Relaxed crystal structures

Ca4Mg4Fe3H22 (P-43m), relaxed in r2SCAN:
{"group": "P-43m", "cell": {"a": 6.635}, "sites": [["Ca", "4e", 0.2075, 0.2075, 0.2075], ["Mg", "4e", 0.711, 0.711, 0.711], ["Fe", "3c", 0, 0.5, 0.5], ["H", "4e", 0.8711, 0.8711, 0.8711], ["H", "6g", 0.2362, 0.5, 0.5], ["H", "12h", 0.263, 0.5, 0]]}

CaMgNiH4 (P213), relaxed in r2SCAN:
{"group": "P2_13", "cell": {"a": 6.697}, "sites": [["Ca", "4a", 0.6788, 0.6788, 0.6788], ["Mg", "4a", 0.3356, 0.3356, 0.3356], ["Ni", "4a", 0.954, 0.954, 0.954], ["H", "4a", 0.0897, 0.0897, 0.0897], ["H", "12b", 0.7407, 0.048, -0.0611]]}

CaMgCdAs2 (P3m1), relaxed in r2SCAN:
{"group": "P3m1", "cell": {"a": 4.375, "c": 7.151}, "sites": [["Ca", "1a", 0, 0, 0], ["Mg", "1b", "1/3", "2/3", 0.6311], ["Cd", "1c", "2/3", "1/3", 0.3671], ["As", "1b", "1/3", "2/3", 0.2414], ["As", "1c", "2/3", "1/3", 0.754]]}

Ca4Mg4Co3H19 (R3), relaxed in r2SCAN:
{"group": "R3", "cell": {"a": 9.384, "c": 11.512}, "sites": [["Ca", "3a", 0, 0, 0.2075], ["Ca", "9b", 0.2706, 0.1376, 0.933], ["Mg", "3a", 0, 0, 0.7103], ["Mg", "9b", 0.6156, 0.8057, 0.0983], ["Co", "9b", 0.6632, 0.8299, 0.3361], ["H", "3a", 0, 0, 0.8713], ["H", "9b", 0.8287, 0.9131, 0.0433], ["H", "9b", 0.835, 0.921, 0.3896], ["H", "9b", 0.5195, 0.798, 0.2554], ["H", "9b", 0.6118, 0.9279, 0.4152], ["H", "9b", 0.7314, 0.7575, 0.2471], ["H", "9b", 0.578, 0.67, 0.4132]]}

Ca4Mg4Co3H19 (R3m), relaxed in r2SCAN:
{"group": "R3m", "cell": {"a": 9.293, "c": 11.645}, "sites": [["Ca", "3a", 0, 0, 0.2075], ["Ca", "9b", 0.861, 0.139, 0.9443], ["Mg", "3a", 0, 0, 0.7189], ["Mg", "9b", 0.2071, 0.7929, 0.1001], ["Co", "9b", 0.1688, 0.8312, 0.3426], ["H", "3a", 0, 0, 0.8793], ["H", "9b", 0.0918, 0.9082, 0.0559], ["H", "9b", 0.2464, 0.7536, 0.2625], ["H", "18c", 0.6, 0.9164, 0.4254], ["H", "18c", 0.7533, 0.7606, 0.2742]]}

CaMgZnAs2 (P2/m), relaxed in r2SCAN:
{"group": "P2/m", "cell": {"a": 7.354, "b": 4.245, "c": 7.055, "beta": 90.36}, "sites": [["Ca", "1a", 0, 0, 0], ["Ca", "1e", 0.5, 0.5, 0], ["Mg", "2m", 0.3271, 0, 0.6264], ["Zn", "2n", 0.833, 0.5, 0.6336], ["As", "2m", 0.3304, 0, 0.252], ["As", "2n", 0.8413, 0.5, 0.2573]]}

CaMgZnAs2 (P-3m1), relaxed in r2SCAN:
{"group": "P-3m1", "cell": {"a": 4.239, "c": 14.121}, "sites": [["Ca", "1a", 0, 0, 0], ["Ca", "1b", 0, 0, 0.5], ["Mg", "2d", "1/3", "2/3", 0.313], ["Zn", "2d", "1/3", "2/3", 0.8154], ["As", "2d", "1/3", "2/3", 0.1267], ["As", "2d", "1/3", "2/3", 0.6272]]}
